Relaxed structures from a DFT study of In on Zn's site next to a vacancy of Zn in ZnO (P63mc)

They can include metastable forms, forms that only their symmetry keeps from distorting, and reference structures, such as a clean host or a free molecule. Many lattices were held, and may come from another functional. Learned potentials proposed many of the starting structures, and made any amorphous part.

A supercell with the defect (1 In, 70 O and 68 Zn atoms, net moment 1 μB), relaxed in HSE06:
139
Lattice="0 11.2078 -5.2115 8.0885 -8.4059 -5.2115 -8.0885 -8.4059 -5.2115" pbc="T T T"
O -0.006 -9.341 -13.663
O 0.007 -3.749 -13.669
Zn 0.005 -7.473 -13.053
Zn -1.611 -4.68 -13.027
Zn 1.62 -4.683 -13.047
Zn -3.256 -1.86 -13.033
Zn 0.009 -1.889 -13.026
Zn 3.228 -1.866 -13.022
O -0.007 -13.043 -11.053
O -1.629 -10.264 -11.052
O 1.612 -10.266 -11.058
O 0.007 -7.477 -11.076
O 3.227 -7.473 -11.106
O 1.617 -4.686 -11.075
O 0.018 -1.882 -11.054
O 1.628 0.931 -11.059
O -3.233 -7.474 -11.048
O -1.595 -4.695 -11.048
O -3.177 -1.912 -11.046
O 3.225 -1.873 -11.05
O -1.551 0.917 -11.033
O 4.821 0.926 -11.049
O -4.684 0.868 -10.91
In -6.402 1.831 -10.699
Zn -4.803 -0.995 -10.464
Zn -0.045 -14.895 -10.427
Zn -1.642 -12.136 -10.426
Zn 1.615 -12.125 -10.424
Zn -0.003 -9.34 -10.435
Zn -1.605 -6.554 -10.428
Zn 1.626 -6.549 -10.439
Zn -3.216 -3.765 -10.428
Zn 0.011 -3.743 -10.422
Zn 3.225 -3.74 -10.43
Zn -1.595 -0.958 -10.4
Zn 1.616 -0.931 -10.416
Zn 4.833 -0.938 -10.412
Zn -3.141 1.872 -10.405
Zn 0.043 1.878 -10.39
Zn 3.221 1.879 -10.404
Zn 6.409 1.881 -10.427
O -0.008 -9.34 -8.451
O 3.212 -9.331 -8.465
O -3.005 -9.209 -8.521
O -4.846 -6.496 -8.454
O 1.61 -6.544 -8.463
O 4.83 -6.536 -8.462
O -6.48 -3.726 -8.454
O 3.224 -3.73 -8.458
O 6.449 -3.714 -8.451
O -6.474 1.866 -8.543
O 6.473 1.858 -8.455
O -1.599 -12.162 -8.449
O 1.615 -12.143 -8.447
O -1.614 -6.545 -8.443
O -3.221 -3.742 -8.447
O 0.006 -3.729 -8.445
O -4.845 -0.963 -8.45
O -1.597 -0.942 -8.425
O 1.613 -0.928 -8.444
O 4.834 -0.928 -8.431
O -3.201 1.878 -8.42
O 0.018 1.862 -8.42
O 3.225 1.872 -8.427
O 4.88 4.639 -8.449
O -4.853 4.669 -8.443
O -1.624 4.663 -8.442
O 1.6 4.663 -8.436
Zn -4.833 0.918 -7.888
Zn -1.543 -10.353 -7.768
Zn 1.619 -10.275 -7.822
Zn 4.813 -10.277 -7.819
Zn 0.01 -7.474 -7.807
Zn 3.228 -7.47 -7.814
Zn -3.258 -7.372 -7.774
Zn -1.603 -4.661 -7.82
Zn 1.622 -4.676 -7.823
Zn 4.839 -4.669 -7.832
Zn -4.858 -4.626 -7.824
Zn -6.467 -1.86 -7.828
Zn -3.224 -1.872 -7.823
Zn 0.021 -1.868 -7.773
Zn 3.211 -1.874 -7.807
Zn 6.458 -1.857 -7.825
Zn -1.599 0.926 -7.803
Zn 1.625 0.919 -7.767
Zn 4.846 0.945 -7.824
Zn -3.233 3.736 -7.806
Zn 0.001 3.739 -7.812
Zn 3.234 3.763 -7.831
Zn -1.634 6.529 -7.816
Zn 1.651 6.584 -7.83
O 6.47 -7.471 -5.851
O -6.466 -7.359 -5.868
O 1.614 -4.673 -5.863
O 4.857 -4.667 -5.867
O -0.091 9.287 -5.87
O -3.232 -7.462 -5.825
O 0.009 -7.473 -5.834
O 3.234 -7.47 -5.838
O -1.62 -4.672 -5.844
O -4.848 -4.637 -5.845
O -3.233 -1.863 -5.845
O 0.023 -1.864 -5.796
O 3.209 -1.864 -5.831
O -1.619 0.932 -5.83
O 1.622 0.908 -5.79
O -3.248 3.731 -5.834
O -0.006 3.738 -5.835
O 3.239 3.74 -5.844
O -1.651 6.523 -5.838
O 1.613 6.543 -5.832
Zn 4.814 -0.951 -5.295
Zn -4.818 -6.476 -5.194
Zn -1.595 -6.529 -5.2
Zn 1.627 -6.516 -5.192
Zn 4.844 -6.517 -5.207
Zn -3.222 -3.719 -5.21
Zn 0.012 -3.748 -5.217
Zn 3.232 -3.732 -5.159
Zn -4.852 -0.924 -5.236
Zn -1.612 -0.935 -5.215
Zn -3.25 1.856 -5.23
Zn -0.003 1.868 -5.217
Zn 3.235 1.877 -5.23
Zn -1.63 4.654 -5.212
Zn 1.617 4.671 -5.227
Zn -0.026 7.408 -5.214
Zn 1.643 -0.958 -5.028
O 3.254 -3.877 -3.275
O -0.026 -3.764 -3.24
O -3.249 -3.739 -3.234
O -1.684 -0.927 -3.239
O -0.052 1.929 -3.241
O 1.492 -0.844 -3.093
Zn -0.057 -1.892 -2.695
Zn 1.588 1.015 -2.69
Zn -1.635 0.939 -2.626
Zn -0.021 3.779 -2.61
